Relaxed point defects in TaRu3 (Pm-3m)

Each is one defect in a periodic cell, named by the atoms that it adds and removes. Nearby atoms may have rearranged, and its site needn't be the most stable one. Unless it was free, the lattice is the bulk crystal's, which may come from another functional.

Pd in place of one Ta atom (PdRu36Ta11), relaxed in r2SCAN:
48
Lattice="3.8717 7.7433 3.8717 3.8717 3.8717 -7.7433 -7.7433 3.8717 3.8717" pbc="T T T"
Ru 1.962 3.872 -5.834
Ru 3.871 5.778 -5.84
Ru 1.936 1.936 -3.872
Ta 0.001 3.872 -3.873
Ru 1.945 5.795 -3.877
Ta 0.047 7.729 -3.883
Ta 3.873 7.743 -3.873
Ru 5.84 9.708 -3.871
Ru -1.964 7.739 -1.964
Ru 0.001 1.916 -1.904
Ru -1.936 3.872 -1.936
Ru 1.925 3.865 -1.926
Ru -0.005 5.814 -1.945
Ru 3.872 5.808 -1.936
Ru 1.941 7.743 -1.941
Ru -0.008 9.664 -1.949
Ru 3.877 9.692 -1.945
Ru 1.926 11.621 -1.925
Pd 0 0 0
Ru -1.904 1.916 0.001
Ta -3.873 3.872 0.001
Ta 0.004 3.938 0.004
Ru -1.945 5.814 -0.005
Ru 1.949 5.822 0.008
Ta -3.883 7.729 0.047
Ta 0 7.743 0
Ta 3.883 7.758 -0.047
Ru -1.949 9.664 -0.008
Ru 1.945 9.673 0.005
Ta -0.004 11.548 -0.004
Ru 1.904 13.571 -0.001
Ru -3.872 1.936 1.936
Ru -1.926 3.865 1.925
Ru 1.936 3.872 1.936
Ru -3.877 5.795 1.945
Ru 0.008 5.822 1.949
Ru -1.941 7.743 1.941
Ru 0.005 9.673 1.945
Ru -1.925 11.621 1.926
Ru -0.001 13.571 1.904
Ru -5.834 3.872 1.962
Ru 1.964 7.748 1.964
Ru -5.84 5.778 3.871
Ru -1.936 5.808 3.872
Ta -3.873 7.743 3.873
Ta -0.047 7.758 3.883
Ru -1.945 9.692 3.877
Ru -3.871 9.708 5.84

Pd in place of one Ru atom (PdRu35Ta12), relaxed in r2SCAN:
48
Lattice="3.8717 7.7433 3.8717 3.8717 3.8717 -7.7433 -7.7433 3.8717 3.8717" pbc="T T T"
Pd 3.872 5.808 -5.808
Ta -0.005 3.879 -3.861
Ru -1.938 5.809 -3.87
Ru 1.925 5.805 -3.869
Ta 0 7.743 -3.872
Ru 5.808 9.679 -3.872
Ta 3.871 7.769 -3.841
Ru -0.001 1.937 -1.931
Ru 1.936 3.872 -1.936
Ru -3.873 5.812 -1.936
Ru 0 5.821 -1.944
Ru -1.925 7.739 -1.934
Ru 1.934 7.742 -1.933
Ru 0.012 9.678 -1.937
Ru 3.877 9.693 -1.93
Ru 1.936 11.615 -1.936
Ru 5.794 11.611 -1.933
Ta -0.001 3.898 -0.028
Ru -1.936 5.808 0
Ru 1.94 5.806 -0.001
Ta -3.87 7.717 0.028
Ta 0.002 7.744 0.001
Ta 3.872 7.743 0
Ru -1.924 9.678 0.006
Ru 1.941 9.678 0.003
Ru 5.803 9.68 0.001
Ta 0.003 11.613 -0.001
Ru -5.806 3.873 1.933
Ru -1.947 3.876 1.934
Ru -3.871 5.794 1.944
Ru 0.001 5.803 1.936
Ru -1.931 7.742 1.934
Ru 1.933 7.74 1.934
Ru -3.87 9.678 1.931
Ru 0 9.679 1.936
Ru -1.933 11.619 1.937
Ru 1.931 11.616 1.938
Ru -5.796 5.81 3.869
Ru -1.933 5.806 3.87
Ta -3.867 7.736 3.861
Ta -0.003 7.745 3.873
Ru -1.941 9.681 3.869
Ru 1.924 9.68 3.866
Ta -0.002 11.615 3.871
Ru -5.794 7.748 5.804
Ru -3.877 9.665 5.802
Ru -0.012 9.68 5.809
Ta -3.871 11.589 7.713
